Relaxed structures: Fm-3m SrF2(111) on Cmcm CaSO4(100)

6 cells of SrF2(111) on 2 of CaSO4(100), with [1-21] along [001]; the film is strained by +0.9% and −1.4% in the plane and +0.3% along its normal. The learned potential PET-MAD placed the film on the substrate, for up to three pairs of terminations. DFT then relaxed up to 6 Å on each side of the interface, with the rest of the substrate held and the rest of the film rigid, and the same atoms of each slab alone.

The interface (24 Ca, 72 F, 96 O, 24 S and 36 Sr atoms), relaxed in r2SCAN+rVV10:
252
Lattice="0 6.9712 0 -12.3604 0 0 0 0 53.76" pbc="T T F"
O -6.234 1.747 7.187
O -0.053 1.747 7.187
O -12.307 5.233 7.189
O -6.127 5.233 7.189
O -10.506 0.574 8.196
O -4.326 0.574 8.196
O -10.507 2.918 8.199
O -4.327 2.918 8.199
O -8.032 4.059 8.199
O -1.852 4.059 8.199
O -8.034 6.402 8.203
O -1.854 6.402 8.203
S -11.426 1.746 8.257
S -5.246 1.746 8.257
S -7.114 5.231 8.26
S -0.934 5.231 8.26
Ca -8.295 1.745 8.434
Ca -2.115 1.745 8.434
Ca -10.25 5.231 8.434
Ca -4.07 5.231 8.434
O -12.174 1.744 9.549
O -5.994 1.744 9.549
O -6.365 5.231 9.551
O -0.184 5.231 9.551
O -9.213 1.741 10.641
O -3.033 1.741 10.641
O -9.326 5.231 10.642
O -3.146 5.231 10.642
O -7.449 0.56 11.823
O -1.269 0.56 11.823
Ca -11.444 1.743 11.815
S -8.335 1.743 11.832
Ca -5.264 1.743 11.815
S -2.154 1.743 11.832
O -7.45 2.926 11.822
O -1.27 2.926 11.822
O -11.09 4.045 11.82
O -4.91 4.045 11.82
S -10.206 5.229 11.832
Ca -7.099 5.229 11.817
S -4.026 5.229 11.832
Ca -0.918 5.229 11.817
O -11.091 6.411 11.825
O -4.911 6.411 11.825
O -9.204 1.743 13.024
O -3.023 1.743 13.024
O -9.337 5.228 13.024
O -3.157 5.228 13.024
O -12.294 1.743 14.12
O -6.114 1.743 14.12
O -6.247 5.228 14.12
O -0.067 5.228 14.12
O -10.536 0.563 15.309
O -4.356 0.563 15.309
S -11.42 1.743 15.309
Ca -8.347 1.743 15.309
S -5.24 1.743 15.309
Ca -2.167 1.743 15.309
O -10.536 2.922 15.309
O -4.356 2.922 15.309
O -8.004 4.049 15.309
O -1.824 4.049 15.309
Ca -10.194 5.228 15.309
S -7.12 5.228 15.309
Ca -4.013 5.228 15.309
S -0.94 5.228 15.309
O -8.004 6.408 15.309
O -1.824 6.408 15.309
O -12.294 1.743 16.497
O -6.114 1.743 16.497
O -6.247 5.228 16.497
O -0.067 5.228 16.497
O -9.204 1.743 17.593
O -3.023 1.743 17.593
O -9.337 5.228 17.593
O -3.157 5.228 17.593
O -7.446 0.563 18.781
O -1.266 0.563 18.781
Ca -11.437 1.743 18.781
S -8.33 1.743 18.781
Ca -5.257 1.743 18.781
S -2.15 1.743 18.781
O -7.446 2.922 18.781
O -1.266 2.922 18.781
O -11.094 4.049 18.781
O -4.914 4.049 18.781
S -10.21 5.228 18.781
Ca -7.103 5.228 18.781
S -4.03 5.228 18.781
Ca -0.923 5.228 18.781
O -11.094 6.408 18.781
O -4.914 6.408 18.781
O -9.204 1.743 19.97
O -3.023 1.743 19.97
O -9.337 5.228 19.97
O -3.157 5.228 19.97
O -12.294 1.743 21.065
O -6.114 1.743 21.065
O -6.247 5.228 21.065
O -0.067 5.228 21.065
O -10.545 0.565 22.284
O -4.362 0.558 22.279
S -11.436 1.746 22.265
Ca -8.355 1.749 22.263
S -5.246 1.745 22.265
Ca -2.183 1.735 22.289
O -10.552 2.93 22.275
O -4.347 2.921 22.27
O -1.82 4.038 22.269
O -7.999 4.054 22.288
Ca -10.192 5.232 22.267
S -7.106 5.232 22.26
Ca -3.99 5.225 22.296
S -0.932 5.221 22.267
O -7.992 6.415 22.282
O -1.825 6.402 22.28
O -12.333 1.744 23.445
O -6.13 1.761 23.448
O -6.197 5.228 23.428
O -0.051 5.218 23.454
O -9.2 1.822 24.52
O -2.978 1.649 24.627
O -3.147 5.151 24.637
O -9.396 5.266 24.553
O -7.46 0.547 25.631
Ca -7.147 5.217 25.589
Ca -11.412 1.735 25.679
S -8.344 1.728 25.729
Ca -5.32 1.711 25.773
O -7.456 2.913 25.817
O -11.101 4.034 25.772
O -4.932 4.023 25.844
S -10.238 5.235 25.773
S -4.024 5.192 25.837
Ca -0.93 5.187 25.78
O -11.149 6.4 25.797
O -4.871 6.4 25.803
S -2.206 1.704 25.887
O -1.33 2.896 25.919
O -1.311 0.529 26.02
O -9.218 1.634 26.905
O -9.347 5.226 26.948
O -3.171 1.755 27.013
O -3.158 5.2 27.039
F -6.731 5.421 27.652
F -11.687 1.888 27.79
F -6.047 1.495 27.935
F -0.333 5.009 27.952
Sr -8.22 6.937 28.993
Sr -4.207 0.328 29.129
Sr -2.132 3.603 29.084
Sr -10.455 3.752 29.055
Sr -0.297 0.219 29.172
Sr -6.536 3.644 29.201
F -8.523 2.242 29.678
F -10.562 6.237 29.676
F -2.22 1.381 29.775
F -4.377 2.829 29.763
F -2.359 5.824 29.819
F -8.457 4.787 29.936
F -0.052 2.818 30.016
F -6.055 6.079 29.984
F -8.349 0.239 31.506
F -10.457 3.716 31.548
F -0.131 0.191 31.561
F -4.262 0.282 31.568
F -6.338 3.648 31.596
F -2.218 3.735 31.572
Sr -8.419 2.565 32.349
Sr -10.393 6.038 32.329
Sr -4.24 2.575 32.379
Sr -0.166 2.565 32.411
Sr -6.338 6.037 32.401
Sr -2.222 6.058 32.378
F -10.446 1.409 33.212
F -6.326 1.409 33.212
F -2.206 1.409 33.212
F -8.386 4.895 33.212
F -4.266 4.895 33.212
F -0.146 4.895 33.212
F -8.386 2.546 34.876
F -4.266 2.546 34.876
F -0.146 2.546 34.876
F -10.446 6.032 34.876
F -6.326 6.032 34.876
F -2.206 6.032 34.876
Sr -10.446 1.397 35.717
Sr -6.326 1.397 35.717
Sr -2.206 1.397 35.717
Sr -8.386 4.883 35.717
Sr -4.266 4.883 35.717
Sr -0.146 4.883 35.717
F -8.386 0.248 36.557
F -4.266 0.248 36.557
F -0.146 0.248 36.557
F -10.446 3.733 36.557
F -6.326 3.733 36.557
F -2.206 3.733 36.557
F -10.446 1.385 38.221
F -6.326 1.385 38.221
F -2.206 1.385 38.221
F -8.386 4.87 38.221
F -4.266 4.87 38.221
F -0.146 4.87 38.221
Sr -8.386 0.235 39.061
Sr -4.266 0.235 39.061
Sr -0.146 0.235 39.061
Sr -10.446 3.721 39.061
Sr -6.326 3.721 39.061
Sr -2.206 3.721 39.061
F -8.386 2.571 39.902
F -4.266 2.571 39.902
F -0.146 2.571 39.902
F -10.446 6.057 39.902
F -6.326 6.057 39.902
F -2.206 6.057 39.902
F -8.386 0.223 41.566
F -4.266 0.223 41.566
F -0.146 0.223 41.566
F -10.446 3.708 41.566
F -6.326 3.708 41.566
F -2.206 3.708 41.566
Sr -8.388 2.557 42.408
Sr -4.268 2.557 42.408
Sr -0.148 2.557 42.408
Sr -10.449 6.043 42.408
Sr -6.328 6.043 42.408
Sr -2.208 6.043 42.408
F -10.445 1.407 43.253
F -6.325 1.407 43.253
F -2.205 1.407 43.253
F -8.385 4.892 43.253
F -4.265 4.892 43.253
F -0.145 4.892 43.253
F -8.383 2.539 44.888
F -4.263 2.539 44.888
F -0.142 2.539 44.888
F -10.443 6.024 44.888
F -6.323 6.024 44.888
F -2.203 6.024 44.888
Sr -10.445 1.387 45.732
Sr -6.324 1.387 45.732
Sr -2.204 1.387 45.732
Sr -8.384 4.872 45.732
Sr -4.264 4.872 45.732
Sr -0.144 4.872 45.732
F -8.382 0.231 46.554
F -4.262 0.231 46.554
F -0.142 0.231 46.554
F -10.442 3.717 46.554
F -6.322 3.717 46.554
F -2.202 3.717 46.554

The strained slab of Fm-3m SrF2(111) alone (72 F and 36 Sr atoms), relaxed in r2SCAN+rVV10:
108
Lattice="0 6.9712 0 -12.3604 0 0 0 0 32" pbc="T T F"
F -10.449 1.392 6.833
F -6.33 1.391 6.835
F -2.208 1.392 6.833
F -8.389 4.876 6.833
F -4.271 4.878 6.833
F -0.148 4.877 6.833
Sr -8.39 0.235 7.658
Sr -4.271 0.235 7.657
Sr -0.149 0.234 7.656
Sr -10.45 3.721 7.658
Sr -6.33 3.721 7.655
Sr -2.209 3.721 7.658
F -8.39 2.57 8.503
F -4.27 2.569 8.503
F -0.151 2.57 8.502
F -10.452 6.055 8.504
F -6.331 6.056 8.503
F -2.209 6.055 8.502
F -8.393 0.22 10.136
F -4.273 0.221 10.136
F -0.152 0.217 10.137
F -10.451 3.705 10.137
F -6.332 3.705 10.136
F -2.212 3.706 10.137
Sr -8.394 2.554 10.982
Sr -4.275 2.555 10.982
Sr -0.155 2.554 10.983
Sr -10.454 6.04 10.983
Sr -6.333 6.039 10.982
Sr -2.214 6.041 10.983
F -10.453 1.404 11.825
F -6.333 1.404 11.825
F -2.213 1.404 11.825
F -8.393 4.889 11.825
F -4.273 4.889 11.825
F -0.153 4.889 11.825
F -8.393 2.54 13.489
F -4.273 2.54 13.489
F -0.153 2.54 13.489
F -10.453 6.026 13.489
F -6.333 6.026 13.489
F -2.213 6.026 13.489
Sr -10.453 1.391 14.329
Sr -6.333 1.391 14.329
Sr -2.213 1.391 14.329
Sr -8.393 4.877 14.329
Sr -4.273 4.877 14.329
Sr -0.153 4.877 14.329
F -8.393 0.242 15.17
F -4.273 0.242 15.17
F -0.153 0.242 15.17
F -10.453 3.727 15.17
F -6.333 3.727 15.17
F -2.213 3.727 15.17
F -10.453 1.379 16.834
F -6.333 1.379 16.834
F -2.213 1.379 16.834
F -8.393 4.864 16.834
F -4.273 4.864 16.834
F -0.153 4.864 16.834
Sr -8.393 0.229 17.674
Sr -4.273 0.229 17.674
Sr -0.153 0.229 17.674
Sr -10.453 3.715 17.674
Sr -6.333 3.715 17.674
Sr -2.213 3.715 17.674
F -8.393 2.566 18.515
F -4.273 2.566 18.515
F -0.153 2.566 18.515
F -10.453 6.051 18.515
F -6.333 6.051 18.515
F -2.213 6.051 18.515
F -8.393 0.217 20.179
F -4.273 0.217 20.179
F -0.153 0.217 20.179
F -10.453 3.702 20.179
F -6.333 3.702 20.179
F -2.213 3.702 20.179
Sr -8.395 2.551 21.021
Sr -4.275 2.551 21.021
Sr -0.155 2.551 21.021
Sr -10.455 6.037 21.021
Sr -6.335 6.037 21.021
Sr -2.215 6.037 21.021
F -10.452 1.401 21.866
F -6.332 1.401 21.866
F -2.212 1.401 21.866
F -8.392 4.886 21.866
F -4.272 4.886 21.866
F -0.152 4.886 21.866
F -8.389 2.533 23.5
F -4.269 2.533 23.5
F -0.149 2.533 23.5
F -10.45 6.018 23.5
F -6.33 6.018 23.5
F -2.209 6.018 23.5
Sr -10.451 1.381 24.345
Sr -6.331 1.381 24.345
Sr -2.211 1.381 24.345
Sr -8.391 4.866 24.345
Sr -4.271 4.866 24.345
Sr -0.151 4.866 24.345
F -8.389 0.225 25.167
F -4.269 0.225 25.167
F -0.148 0.225 25.167
F -10.449 3.711 25.167
F -6.329 3.711 25.167
F -2.209 3.711 25.167
